Relaxed point defects in InScCu2O4 (P2/m)

Each is one defect in a periodic cell, named by the atoms that it adds and removes. Nearby atoms may have rearranged, and its site needn't be the most stable one. Unless it was free, the lattice is the bulk crystal's, which may come from another functional.

O in place of one Sc atom (Cu16In8O33Sc7, charge -3), loosely relaxed in r2SCAN:
64
Lattice="-3.7946 6.5223 -5.7401 -3.7946 -6.5223 -5.7401 -11.3316 0 -0.0336" pbc="T T T"
O -16.348 0.354 -10.711
O -11.309 0.007 -10.456
O -17.498 -0.516 -10.186
Cu -11.333 -3.088 -8.681
Cu -16.99 -3.255 -8.625
Cu -14.139 -1.65 -8.634
Cu -8.494 -1.579 -8.641
Cu -11.392 0.009 -8.633
Cu -8.501 1.596 -8.64
Cu -13.994 1.695 -8.599
Cu -6.029 -0.278 -8.393
O -14.387 -4.85 -6.924
O -11.273 -2.978 -6.906
O -8.435 -4.878 -6.829
O -5.728 -3.231 -6.759
O -14.154 -1.583 -6.829
O -8.454 -1.625 -6.812
O -11.398 0.047 -6.809
O -8.456 1.645 -6.827
O -14.16 1.668 -6.788
O -11.4 3.238 -6.815
O -14.132 4.912 -6.836
O -8.425 4.909 -6.795
O -5.694 0.041 -6.671
O -5.697 3.265 -6.734
In -15.049 -3.277 -5.757
In -9.525 -3.276 -5.807
Sc -12.289 -1.696 -5.755
In -9.478 0.004 -5.812
Sc -12.284 1.659 -5.775
In -9.474 3.293 -5.839
Sc -12.259 5.025 -5.761
In -9.512 -6.472 -5.74
Sc -6.644 -4.866 -5.74
Sc -6.624 -1.63 -5.705
In -15.087 0.009 -5.75
Sc -6.624 1.663 -5.72
In -15.083 3.312 -5.739
Sc -6.643 4.906 -5.732
O -7.567 0.037 -4.778
O -10.409 1.653 -4.775
O -4.794 -4.899 -4.706
O -7.524 -3.235 -4.726
O -10.41 -1.585 -4.717
O -4.774 -1.62 -4.697
O -13.18 0.061 -4.741
O -4.756 1.661 -4.699
O -13.169 3.245 -4.717
O -7.557 3.262 -4.747
O -10.385 4.846 -4.698
O -4.807 4.921 -4.726
O -10.149 -4.849 -4.641
O -13.343 -2.943 -4.607
Cu -7.404 -0.214 -3.001
Cu -10.556 1.69 -2.966
Cu -7.616 -3.254 -2.899
Cu -10.346 -1.628 -2.91
Cu -4.706 -1.584 -2.875
Cu -1.933 0.022 -2.891
Cu -4.679 1.629 -2.891
Cu -1.985 -3.089 -2.801
O -7.285 -0.421 -1.258
O -1.995 0.005 -1.066
In -11.354 0.061 -0.183

O in place of one Sc atom (Cu16In8O33Sc7, charge -5), loosely relaxed in r2SCAN:
64
Lattice="-3.7946 6.5223 -5.7401 -3.7946 -6.5223 -5.7401 -11.3316 0 -0.0336" pbc="T T T"
O -11.26 0.035 -10.492
O -17.115 -0.742 -10.151
Cu -11.24 0.064 -8.678
Cu -11.25 3.201 -8.672
Cu -11.188 -3.107 -8.648
Cu -14.173 -1.673 -8.613
Cu -8.491 -1.512 -8.604
Cu -14.06 1.635 -8.628
Cu -8.676 1.625 -8.581
Cu -5.689 -0.299 -8.42
O -15.692 -4.832 -7.144
O -6.084 -3 -6.97
O -11.137 -2.969 -6.882
O -11.29 0.036 -6.852
O -8.394 -4.897 -6.841
O -14.089 -1.662 -6.816
O -8.453 -1.537 -6.768
O -14.191 1.626 -6.828
O -8.432 1.637 -6.772
O -11.298 3.237 -6.85
O -8.436 4.822 -6.786
O -14.109 4.91 -6.822
O -5.648 0.035 -6.647
O -5.647 3.228 -6.646
Sc -6.354 -4.876 -6.125
Sc -12.268 1.632 -5.943
In -9.407 -6.486 -5.753
O -13.416 -4.935 -5.807
In -9.401 -3.288 -5.761
Sc -12.194 -1.663 -5.797
Sc -12.215 4.943 -5.785
In -14.85 -6.376 -5.697
In -14.783 -3.432 -5.666
Sc -6.6 -1.663 -5.659
In -15.05 -0.07 -5.722
In -9.431 0.019 -5.712
Sc -6.574 1.634 -5.721
In -15.052 3.322 -5.71
In -9.434 3.264 -5.734
Sc -6.598 4.927 -5.657
O -13.113 0.12 -4.833
O -13.108 3.138 -4.844
O -10.154 -4.884 -4.657
O -7.465 -3.294 -4.744
O -4.702 -1.754 -4.726
O -10.361 -1.592 -4.681
O -7.51 0.054 -4.691
O -10.425 1.641 -4.724
O -4.7 1.624 -4.692
O -7.519 3.218 -4.699
O -10.364 4.862 -4.678
O -4.722 4.988 -4.703
O -4.901 -4.889 -4.633
O -13.252 -2.559 -4.42
Cu -13.241 -0.111 -3.013
Cu -11.115 1.659 -3.016
Cu -13.297 3.365 -3.033
Cu -4.686 -1.747 -2.884
Cu -10.407 -1.616 -2.88
Cu -7.381 -0.146 -2.901
Cu -4.669 1.626 -2.894
Cu -1.838 -2.959 -2.677
O -2.159 -0.252 -1.188
O -7.341 -0.295 -1.136

O in place of one Sc atom (Cu16In8O33Sc7, charge -2, atomic moments summing to 1 μB), loosely relaxed in r2SCAN:
64
Lattice="-3.7946 6.5223 -5.7401 -3.7946 -6.5223 -5.7401 -11.3316 0 -0.0336" pbc="T T T"
O -11.318 0.002 -10.442
O -17.504 -0.428 -10.27
O -16.17 0.282 -10.301
Cu -11.346 -3.088 -8.704
Cu -14.098 -1.72 -8.651
Cu -8.501 1.532 -8.651
Cu -5.673 -3.225 -8.581
Cu -8.48 -1.51 -8.637
Cu -11.383 0.023 -8.617
Cu -13.946 1.736 -8.609
Cu -6.106 -0.322 -8.449
O -14.312 -4.847 -6.912
O -11.279 -2.957 -6.933
O -8.442 -4.893 -6.845
O -5.727 -3.244 -6.755
O -14.157 -1.601 -6.847
O -8.449 -1.612 -6.815
O -11.392 0.065 -6.794
O -8.449 1.616 -6.837
O -14.148 1.686 -6.8
O -11.423 3.266 -6.807
O -14.114 4.9 -6.846
O -8.442 4.928 -6.815
O -5.721 0.016 -6.726
O -5.697 3.278 -6.731
In -9.468 3.276 -5.876
In -9.539 -3.289 -5.843
Sc -12.295 -1.688 -5.762
In -15.093 0.008 -5.806
In -9.475 0.001 -5.779
Sc -12.284 1.659 -5.753
In -9.524 -6.481 -5.747
Sc -6.664 -4.867 -5.716
In -15.045 -3.288 -5.743
Sc -6.619 -1.643 -5.703
Sc -6.613 1.655 -5.736
In -15.091 3.316 -5.738
Sc -6.653 4.906 -5.722
Sc -12.249 5.017 -5.701
O -7.541 0.023 -4.75
O -13.203 0.065 -4.751
O -10.403 1.66 -4.77
O -7.557 3.25 -4.77
O -4.802 -4.918 -4.719
O -7.55 -3.23 -4.726
O -10.403 -1.607 -4.722
O -4.769 -1.604 -4.712
O -4.753 1.643 -4.719
O -13.178 3.27 -4.7
O -10.349 4.815 -4.718
O -4.788 4.954 -4.728
O -10.139 -4.851 -4.647
O -13.335 -2.936 -4.602
Cu -7.441 -0.247 -2.962
Cu -10.478 1.722 -2.958
Cu -7.694 -3.228 -2.898
Cu -10.304 -1.696 -2.919
Cu -4.685 -1.521 -2.895
Cu -2.022 0.003 -2.906
Cu -4.658 1.577 -2.91
Cu -1.97 -3.047 -2.795
O -7.404 -0.332 -1.204
O -2.038 0.009 -1.083
In -11.397 0.06 -0.281

O in place of one In atom (Cu16In7O33Sc8, charge -3), loosely relaxed in r2SCAN:
64
Lattice="-3.7946 6.5223 -5.7401 -3.7946 -6.5223 -5.7401 -11.3316 0 -0.0336" pbc="T T T"
O -16.768 0.001 -10.39
O -11.345 -0.003 -10.442
Cu -14.168 -1.652 -8.653
Cu -14.197 1.646 -8.656
Cu -11.312 -3.264 -8.612
Cu -16.944 0.02 -8.613
Cu -11.326 -0.008 -8.63
Cu -16.996 3.265 -8.634
Cu -11.314 3.271 -8.612
Cu -8.563 -1.81 -8.511
Cu -8.531 1.81 -8.509
O -13.984 -4.706 -6.88
O -13.984 4.701 -6.875
O -8.488 -4.857 -6.788
O -11.327 -3.261 -6.791
O -5.719 -3.26 -6.786
O -14.145 -1.65 -6.837
O -11.322 -0.005 -6.818
O -5.746 -0.001 -6.763
O -14.151 1.645 -6.84
O -5.721 3.25 -6.784
O -11.331 3.258 -6.792
O -8.49 4.849 -6.792
O -8.444 -1.616 -6.715
O -8.439 1.609 -6.711
In -15.119 -0.004 -5.852
Sc -12.272 1.661 -5.853
In -15.091 -3.345 -5.765
Sc -12.27 -1.667 -5.845
In -15.094 3.338 -5.762
Sc -12.363 -4.947 -5.744
Sc -6.509 -4.938 -5.683
In -9.435 -3.282 -5.727
Sc -6.588 -1.665 -5.704
In -9.431 -0.003 -5.702
Sc -6.587 1.658 -5.693
In -9.44 3.271 -5.728
Sc -12.362 4.944 -5.736
Sc -6.514 4.934 -5.694
O -13.146 -0.001 -4.894
O -10.416 -4.898 -4.727
O -7.53 -3.259 -4.694
O -13.143 -3.212 -4.711
O -10.451 -1.628 -4.721
O -4.723 -1.6 -4.716
O -7.49 -0.005 -4.678
O -10.455 1.618 -4.724
O -4.72 1.592 -4.712
O -13.143 3.204 -4.713
O -7.534 3.254 -4.694
O -10.41 4.892 -4.725
O -4.912 -4.549 -4.516
O -4.926 4.536 -4.518
Cu -2.201 0.016 -3.125
Cu -10.335 -1.742 -2.908
Cu -4.708 -1.656 -2.883
Cu -7.523 -0.007 -2.864
Cu -4.698 1.64 -2.878
Cu -10.34 1.738 -2.911
Cu -13.2 3.234 -2.896
O -2.654 0.011 -1.405
O -7.569 -0.004 -1.055
O -1.429 -0.013 -0.523
In -5.641 -0.002 -0.05

Cu in place of one O atom (Cu17In8O31Sc8, charge +1), loosely relaxed in r2SCAN:
64
Lattice="-3.7946 6.5223 -5.7401 -3.7946 -6.5223 -5.7401 -11.3316 0 -0.0336" pbc="T T T"
In -7.634 -0.022 -11.398
In -13.296 0.072 -11.245
O -16.931 0.115 -10.566
O -11.237 0.012 -10.435
Cu -15.314 1.892 -9.616
Cu -16.95 0.099 -8.726
Cu -13.277 1.537 -8.704
Cu -8.605 -1.761 -8.587
Cu -14.265 -1.726 -8.596
Cu -11.276 0.027 -8.622
Cu -8.566 1.629 -8.61
Cu -11.306 3.208 -8.641
O -14.35 -4.892 -6.891
O -5.707 0.007 -6.862
O -14.084 1.62 -6.894
O -8.548 -4.897 -6.755
O -11.34 -3.267 -6.823
O -5.709 -3.252 -6.805
O -14.144 -1.696 -6.774
O -8.532 -1.712 -6.753
O -11.38 -0.027 -6.81
O -8.47 1.63 -6.799
O -11.389 3.271 -6.823
O -5.736 3.27 -6.818
O -14.155 4.921 -6.786
O -8.533 4.982 -6.747
Sc -12.444 -4.918 -6.292
Sc -6.637 -4.896 -5.853
Sc -12.275 -1.638 -5.779
Sc -6.631 -1.631 -5.814
In -15.116 0.01 -5.826
In -9.438 -0.015 -5.762
Sc -12.288 1.63 -5.759
Sc -6.611 1.626 -5.754
In -15.117 3.236 -5.822
In -9.449 3.282 -5.777
Sc -12.285 4.883 -5.772
Sc -6.643 4.899 -5.784
In -3.831 -3.259 -5.648
In -9.495 -3.329 -5.54
O -13.099 -3.401 -4.766
O -13.186 -0.02 -4.757
O -10.427 1.632 -4.767
O -13.189 3.264 -4.751
O -4.811 -4.897 -4.686
O -7.45 -3.267 -4.717
O -10.47 -1.594 -4.68
O -4.786 -1.59 -4.684
O -7.492 -0.009 -4.74
O -4.755 1.624 -4.711
O -7.51 3.26 -4.737
O -4.788 4.838 -4.68
O -10.481 4.853 -4.674
Cu -10.617 1.642 -2.966
Cu -1.952 -3.269 -2.897
Cu -10.477 -1.576 -2.863
Cu -13.183 -0.003 -2.928
Cu -7.379 -0.006 -2.91
Cu -4.817 1.625 -2.859
Cu -13.171 3.245 -2.924
Cu -7.411 3.258 -2.911
Cu -4.796 -1.503 -2.845
O -7.528 -0.016 -1.081
O -1.921 -0.018 -1.067

Cu in place of one O atom (Cu17In8O31Sc8, charge +3), loosely relaxed in r2SCAN:
64
Lattice="-3.7946 6.5223 -5.7401 -3.7946 -6.5223 -5.7401 -11.3316 0 -0.0336" pbc="T T T"
In -13.269 0.005 -11.491
O -11.323 0.009 -10.495
Cu -16.964 -3.098 -8.719
Cu -14.127 -1.669 -8.674
Cu -8.627 -1.703 -8.663
Cu -11.32 0.002 -8.659
Cu -14.26 1.587 -8.666
Cu -8.647 1.709 -8.672
Cu -15.969 -0.209 -8.501
Cu -7.029 0.015 -8.365
O -11.315 -3.156 -6.868
O -5.701 -3.227 -6.855
O -5.733 0.004 -6.904
O -8.457 1.617 -6.853
O -11.316 3.156 -6.876
O -14.129 -4.992 -6.762
O -8.55 -4.871 -6.818
O -14.107 -1.637 -6.848
O -8.462 -1.625 -6.843
O -11.371 0 -6.823
O -14.129 1.631 -6.844
O -5.709 3.252 -6.843
O -8.545 4.882 -6.819
O -14.127 5 -6.755
Sc -12.201 -4.723 -6.012
Sc -12.195 4.729 -6.021
Sc -6.67 -4.88 -5.868
Sc -6.671 4.892 -5.853
In -15.116 -3.257 -5.812
In -9.44 -0.001 -5.774
Sc -12.265 1.596 -5.76
In -15.118 3.266 -5.815
In -9.433 -3.233 -5.712
Sc -12.258 -1.595 -5.745
Sc -6.602 -1.643 -5.733
In -15.082 0.004 -5.732
Sc -6.596 1.652 -5.737
In -9.423 3.228 -5.737
O -13.16 -3.301 -4.802
O -7.496 -3.264 -4.764
O -13.153 3.313 -4.809
O -7.5 3.268 -4.759
O -10.509 -4.89 -4.745
O -4.824 -4.857 -4.748
O -10.412 -1.615 -4.689
O -4.75 -1.615 -4.73
O -13.16 0.003 -4.749
O -7.499 0.006 -4.734
O -10.414 1.62 -4.701
O -4.753 1.627 -4.727
O -10.484 4.877 -4.749
O -4.817 4.868 -4.739
Cu -13.21 -3.328 -2.97
Cu -7.455 -3.326 -2.952
Cu -4.774 -1.635 -2.901
Cu -10.366 -1.471 -2.863
Cu -13.193 -0.015 -2.936
Cu -7.615 0.002 -2.893
Cu -10.355 1.486 -2.873
Cu -4.79 1.643 -2.9
Cu -7.461 3.323 -2.944
O -1.974 0.003 -1.097
O -7.672 0.002 -1.036
In -0.137 0.005 -0.03

Cu in place of one O atom (Cu17In8O31Sc8, charge -1), loosely relaxed in r2SCAN:
64
Lattice="-3.7946 6.5223 -5.7401 -3.7946 -6.5223 -5.7401 -11.3316 0 -0.0336" pbc="T T T"
O -17.042 -0.12 -10.493
O -11.187 0.01 -10.448
Cu -13.266 1.57 -9.432
Cu -17.034 -3.194 -8.668
Cu -14.178 -1.458 -8.707
Cu -8.408 -1.668 -8.603
Cu -5.73 -0.045 -8.62
Cu -11.358 0.081 -8.646
Cu -8.466 1.638 -8.639
Cu -11.356 3.145 -8.635
Cu -15.272 1.631 -8.488
O -8.265 -4.885 -6.927
O -14.13 -1.594 -6.884
O -14.135 4.872 -6.878
O -14.042 -4.894 -6.769
O -11.42 -3.344 -6.761
O -5.678 -3.23 -6.806
O -8.464 -1.682 -6.771
O -11.371 0.025 -6.825
O -5.765 -0.01 -6.773
O -14.111 1.637 -6.779
O -8.481 1.633 -6.812
O -11.371 3.231 -6.816
O -5.764 3.271 -6.778
O -8.453 4.923 -6.788
In -9.44 -6.432 -5.83
Sc -6.538 -4.892 -5.786
In -9.442 -3.368 -5.766
In -15.093 -3.243 -5.846
Sc -12.271 -1.643 -5.829
In -15.098 0.003 -5.811
In -9.448 -0.014 -5.768
Sc -6.63 1.631 -5.752
In -15.101 3.266 -5.811
In -9.447 3.275 -5.754
Sc -12.272 4.903 -5.826
Sc -6.606 -1.628 -5.726
Sc -12.296 1.63 -5.741
Sc -6.602 4.886 -5.724
Sc -12.267 -4.893 -5.495
O -13.251 -3.141 -4.758
O -10.436 -1.641 -4.777
O -4.774 1.632 -4.766
O -10.431 4.918 -4.785
O -4.696 -4.887 -4.725
O -7.384 -3.274 -4.696
O -4.723 -1.617 -4.708
O -13.158 -0.026 -4.748
O -7.535 0.005 -4.697
O -10.399 1.629 -4.698
O -13.159 3.29 -4.749
O -7.53 3.258 -4.689
O -4.729 4.876 -4.694
Cu -10.393 -1.702 -2.959
Cu -4.544 1.64 -2.975
Cu -1.94 -3.22 -2.885
Cu -4.593 -1.625 -2.88
Cu -13.231 -0.067 -2.927
Cu -7.67 0.124 -2.868
Cu -10.201 1.617 -2.869
Cu -7.633 3.137 -2.857
O -1.881 -0.033 -1.064
O -7.637 0.081 -1.034
In -11.302 -0.014 -0.086

Cu in place of one O atom (Cu17In8O31Sc8, charge -3), loosely relaxed in r2SCAN:
64
Lattice="-3.7946 6.5223 -5.7401 -3.7946 -6.5223 -5.7401 -11.3316 0 -0.0336" pbc="T T T"
In -13.312 0.075 -11.357
O -17.075 -0.135 -10.538
O -11.047 0.033 -10.437
Cu -13.448 1.657 -9.487
Cu -17.028 -3.105 -8.718
Cu -14.352 -1.587 -8.704
Cu -5.751 -0.081 -8.651
Cu -11.359 0.212 -8.664
Cu -8.453 1.579 -8.676
Cu -11.512 3.114 -8.697
Cu -8.395 -1.641 -8.615
Cu -15.386 1.632 -8.413
O -14.187 4.842 -7.004
O -8.341 -4.83 -6.867
O -5.648 -3.205 -6.865
O -14.182 -1.584 -6.88
O -11.429 0.088 -6.856
O -11.411 3.196 -6.853
O -14.026 -4.867 -6.779
O -8.486 -1.641 -6.765
O -5.769 0.021 -6.787
O -8.503 1.63 -6.837
O -5.832 3.282 -6.778
O -11.401 -3.334 -6.735
O -14.16 1.587 -6.744
O -8.508 4.97 -6.736
Sc -12.332 4.891 -5.953
Sc -12.266 -1.617 -5.85
In -15.141 3.273 -5.872
Sc -6.572 -4.87 -5.833
In -15.103 -3.241 -5.831
Sc -6.604 -1.626 -5.761
In -9.489 3.272 -5.798
In -9.492 0.018 -5.743
In -3.803 0.004 -5.73
Sc -12.333 1.644 -5.739
Sc -6.658 1.642 -5.742
Sc -6.63 4.911 -5.701
In -9.438 -3.253 -5.604
Sc -12.234 -4.897 -5.437
O -4.675 -4.919 -4.77
O -13.266 -3.128 -4.767
O -13.232 3.306 -4.796
O -10.594 4.752 -4.787
O -7.156 -3.243 -4.717
O -4.743 -1.597 -4.676
O -10.591 -1.418 -4.734
O -13.209 -0.019 -4.748
O -7.541 0.02 -4.705
O -10.432 1.668 -4.692
O -4.824 1.667 -4.731
O -7.576 3.256 -4.676
O -4.738 4.875 -4.717
Cu -10.31 -2.652 -3.062
Cu -1.973 -3.181 -2.89
Cu -1.982 -0.082 -2.909
Cu -7.621 0.144 -2.874
Cu -10.196 1.729 -2.87
Cu -4.649 1.693 -2.919
Cu -4.637 -1.556 -2.838
Cu -7.648 3.099 -2.833
O -1.905 -0.043 -1.097
O -7.669 0.073 -1.056
In -11.296 -0.032 -0.192

Cu in place of one O atom (Cu17In8O31Sc8, charge +2, atomic moments summing to 0.8 μB), loosely relaxed in r2SCAN:
64
Lattice="-3.7946 6.5223 -5.7401 -3.7946 -6.5223 -5.7401 -11.3316 0 -0.0336" pbc="T T T"
In -7.603 0.002 -11.231
O -11.317 0.004 -10.511
Cu -16.978 -3.114 -8.732
Cu -14.131 -1.645 -8.668
Cu -11.327 -0.002 -8.672
Cu -14.223 1.589 -8.67
Cu -8.632 -1.733 -8.64
Cu -15.985 -0.146 -8.647
Cu -6.949 0.052 -8.596
Cu -8.657 1.762 -8.642
O -11.327 -3.18 -6.853
O -5.711 -3.219 -6.874
O -5.744 0.002 -6.94
O -11.326 3.177 -6.864
O -5.718 3.233 -6.864
O -8.539 -4.873 -6.83
O -14.109 -1.624 -6.845
O -8.48 -1.627 -6.826
O -11.376 -0.003 -6.831
O -14.124 1.617 -6.847
O -8.478 1.623 -6.832
O -8.533 4.877 -6.828
O -14.145 -4.986 -6.748
O -14.143 4.988 -6.743
Sc -12.231 -4.753 -5.983
Sc -12.227 4.749 -5.988
Sc -6.636 -4.893 -5.884
Sc -6.635 4.896 -5.869
In -15.125 -3.256 -5.834
Sc -6.606 -1.636 -5.769
In -15.102 0.002 -5.754
In -9.447 -0.001 -5.766
Sc -12.269 1.593 -5.756
Sc -6.604 1.64 -5.768
In -15.127 3.259 -5.836
In -9.43 -3.24 -5.704
Sc -12.266 -1.594 -5.74
In -9.426 3.233 -5.719
O -13.167 -3.283 -4.808
O -7.494 -3.265 -4.767
O -13.164 3.283 -4.816
O -7.499 3.263 -4.759
O -10.49 -4.894 -4.748
O -4.884 -4.763 -4.717
O -10.424 -1.613 -4.678
O -4.76 -1.614 -4.741
O -13.168 0.003 -4.723
O -7.501 0.002 -4.74
O -10.427 1.612 -4.685
O -4.764 1.62 -4.74
O -4.876 4.771 -4.713
O -10.474 4.883 -4.746
Cu -13.209 -3.33 -2.982
Cu -7.454 -3.316 -2.948
Cu -4.785 -1.647 -2.911
Cu -13.092 -0.009 -2.89
Cu -7.603 -0.001 -2.9
Cu -4.809 1.658 -2.912
Cu -7.466 3.314 -2.938
Cu -10.411 -1.448 -2.844
Cu -10.404 1.454 -2.85
O -7.659 -0.003 -1.046
O -1.85 -0.001 -1.031
In -5.669 0.001 -0.027

Cu in place of one O atom (Cu17In8O31Sc8, charge -2, atomic moments summing to 0.8 μB), loosely relaxed in r2SCAN:
64
Lattice="-3.7946 6.5223 -5.7401 -3.7946 -6.5223 -5.7401 -11.3316 0 -0.0336" pbc="T T T"
In -13.312 0.076 -11.385
O -17.051 -0.111 -10.519
O -11.084 0.04 -10.437
Cu -13.42 1.666 -9.433
Cu -17.035 -3.131 -8.706
Cu -14.319 -1.611 -8.697
Cu -17.044 -0.069 -8.679
Cu -11.355 0.2 -8.656
Cu -8.486 1.608 -8.676
Cu -11.475 3.142 -8.681
Cu -8.404 -1.643 -8.625
Cu -15.368 1.693 -8.4
O -14.178 4.866 -6.983
O -8.367 -4.826 -6.873
O -14.166 -1.595 -6.876
O -14.033 -4.87 -6.785
O -5.667 -3.204 -6.848
O -8.478 -1.639 -6.784
O -5.746 0.018 -6.798
O -11.415 0.068 -6.845
O -8.502 1.636 -6.838
O -11.408 3.207 -6.848
O -5.826 3.29 -6.782
O -11.393 -3.35 -6.735
O -14.155 1.56 -6.747
O -8.502 4.97 -6.737
In -15.128 3.273 -5.875
Sc -12.329 4.891 -5.935
Sc -6.578 -4.876 -5.837
In -15.108 -3.242 -5.832
Sc -12.264 -1.621 -5.829
Sc -6.61 -1.615 -5.763
In -9.482 0.014 -5.75
Sc -6.653 1.646 -5.755
In -9.484 3.275 -5.789
In -9.442 -3.268 -5.658
In -3.792 -0.012 -5.71
Sc -12.326 1.642 -5.74
Sc -6.629 4.911 -5.696
Sc -12.264 -4.894 -5.503
O -4.7 -4.904 -4.769
O -13.268 -3.134 -4.769
O -13.223 3.298 -4.786
O -10.569 4.78 -4.777
O -7.295 -3.24 -4.733
O -4.757 -1.613 -4.675
O -10.517 -1.502 -4.749
O -13.182 -0.028 -4.739
O -7.535 0.021 -4.718
O -10.428 1.656 -4.699
O -4.813 1.664 -4.743
O -7.567 3.254 -4.679
O -4.729 4.88 -4.72
Cu -10.39 -2.643 -3.045
Cu -1.989 -3.152 -2.892
Cu -1.972 -0.086 -2.901
Cu -7.615 0.148 -2.886
Cu -10.206 1.712 -2.878
Cu -4.69 1.701 -2.928
Cu -4.64 -1.566 -2.837
Cu -7.629 3.091 -2.839
O -1.917 -0.033 -1.088
O -7.674 0.071 -1.064
In -11.302 -0.023 -0.17

Cu in place of one Sc atom (Cu17In8O32Sc7, charge -2), loosely relaxed in r2SCAN:
64
Lattice="-3.7946 6.5223 -5.7401 -3.7946 -6.5223 -5.7401 -11.3316 0 -0.0336" pbc="T T T"
O -11.336 0.001 -10.468
O -17.068 -0.152 -10.414
Cu -11.301 -3.162 -8.658
Cu -14.145 1.631 -8.656
Cu -16.998 -3.262 -8.642
Cu -14.19 -1.63 -8.642
Cu -8.515 -1.63 -8.622
Cu -5.755 -0.101 -8.583
Cu -11.387 0.004 -8.636
Cu -8.542 1.631 -8.617
O -11.314 -3.1 -6.864
O -14.153 -4.89 -6.798
O -8.451 -4.89 -6.814
O -5.714 -3.26 -6.776
O -14.155 -1.605 -6.83
O -8.472 -1.631 -6.796
O -11.392 0.027 -6.805
O -5.72 0.005 -6.762
O -14.151 1.632 -6.824
O -8.484 1.632 -6.796
O -11.392 3.235 -6.805
O -5.721 3.259 -6.759
O -14.155 4.87 -6.828
O -8.467 4.891 -6.796
In -15.08 -6.499 -5.77
In -9.505 -6.5 -5.775
Sc -6.627 -4.89 -5.751
In -15.077 -3.28 -5.767
In -9.512 -3.283 -5.773
Sc -12.294 -1.691 -5.77
Sc -6.628 -1.638 -5.753
In -15.11 -0.006 -5.77
In -9.476 -0.004 -5.767
Sc -12.292 1.631 -5.765
Sc -6.627 1.632 -5.751
In -15.11 3.267 -5.771
In -9.476 3.267 -5.768
Sc -12.292 4.956 -5.772
Cu -12.292 -4.916 -5.74
Sc -6.626 4.901 -5.748
O -10.428 -4.894 -4.733
O -4.802 -4.89 -4.692
O -7.543 -3.26 -4.73
O -13.284 -3.081 -4.665
O -10.432 -1.606 -4.712
O -4.787 -1.63 -4.709
O -13.195 0.029 -4.732
O -7.534 0.005 -4.744
O -10.433 1.632 -4.709
O -4.77 1.631 -4.71
O -13.194 3.24 -4.733
O -7.535 3.259 -4.739
O -10.43 4.871 -4.714
O -4.781 4.895 -4.708
Cu -7.59 -3.262 -2.897
Cu -10.394 -1.629 -2.9
Cu -4.729 -1.63 -2.883
Cu -7.495 -0.109 -2.926
Cu -13.206 0.001 -2.901
Cu -10.437 1.632 -2.875
Cu -4.709 1.631 -2.89
Cu -1.964 -3.15 -2.839
O -7.506 -0.173 -1.133
O -1.921 -0.001 -1.035

Sc in place of one O atom (Cu16In8O31Sc9, charge +1), loosely relaxed in r2SCAN:
64
Lattice="-3.7946 6.5223 -5.7401 -3.7946 -6.5223 -5.7401 -11.3316 0 -0.0336" pbc="T T T"
In -13.374 0.054 -11.448
In -7.516 -0.029 -11.15
O -11.371 0.023 -10.568
O -14.464 -1.54 -10.146
O -14.855 1.057 -10.065
Cu -6.442 -0.099 -8.816
Cu -11.37 0.045 -8.759
Cu -13.778 2.401 -8.842
Cu -13.667 -2.574 -8.673
Cu -8.54 1.717 -8.67
Cu -8.576 -1.77 -8.618
Sc -15.104 -0.117 -8.459
O -14.265 1.444 -7.063
O -5.707 -3.229 -6.962
O -14.23 -1.483 -7.008
O -11.409 0.029 -6.951
O -5.539 0.01 -7.038
O -5.781 3.259 -6.925
O -14.158 -4.951 -6.821
O -11.321 -3.275 -6.782
O -8.508 -1.667 -6.785
O -8.489 1.668 -6.844
O -11.342 3.307 -6.786
O -14.158 4.942 -6.787
O -8.613 -4.842 -6.745
O -8.642 4.9 -6.749
In -15.199 3.246 -5.951
Sc -6.636 -4.872 -5.884
Sc -12.306 -4.794 -5.87
In -15.172 -3.252 -5.901
Sc -12.276 -1.587 -5.887
Sc -6.601 -1.629 -5.876
In -9.454 0.029 -5.854
Sc -12.326 1.606 -5.944
Sc -6.625 1.638 -5.854
Sc -12.313 4.805 -5.829
Sc -6.649 4.928 -5.85
In -9.469 3.265 -5.666
In -9.399 -3.19 -5.37
In -3.778 0.021 -5.424
O -13.261 -3.169 -4.877
O -13.299 3.154 -4.903
O -4.856 -4.795 -4.752
O -7.217 -3.198 -4.76
O -13.136 0.035 -4.753
O -7.459 0.018 -4.793
O -10.503 1.616 -4.763
O -4.789 -1.651 -4.708
O -10.586 -1.349 -4.739
O -4.828 1.689 -4.706
O -7.497 3.234 -4.742
O -4.924 4.739 -4.71
Cu -13.325 3.243 -3.07
Cu -13.311 -3.187 -3.046
Cu -7.504 -3.247 -2.915
Cu -4.903 -1.701 -2.855
Cu -10.448 -1.511 -2.892
Cu -13.073 0 -2.896
Cu -7.574 -0.01 -2.934
Cu -10.421 1.527 -2.919
Cu -7.495 3.224 -2.891
Cu -4.879 1.767 -2.844
O -7.7 -0.018 -1.067
O -1.834 -0.011 -1.032
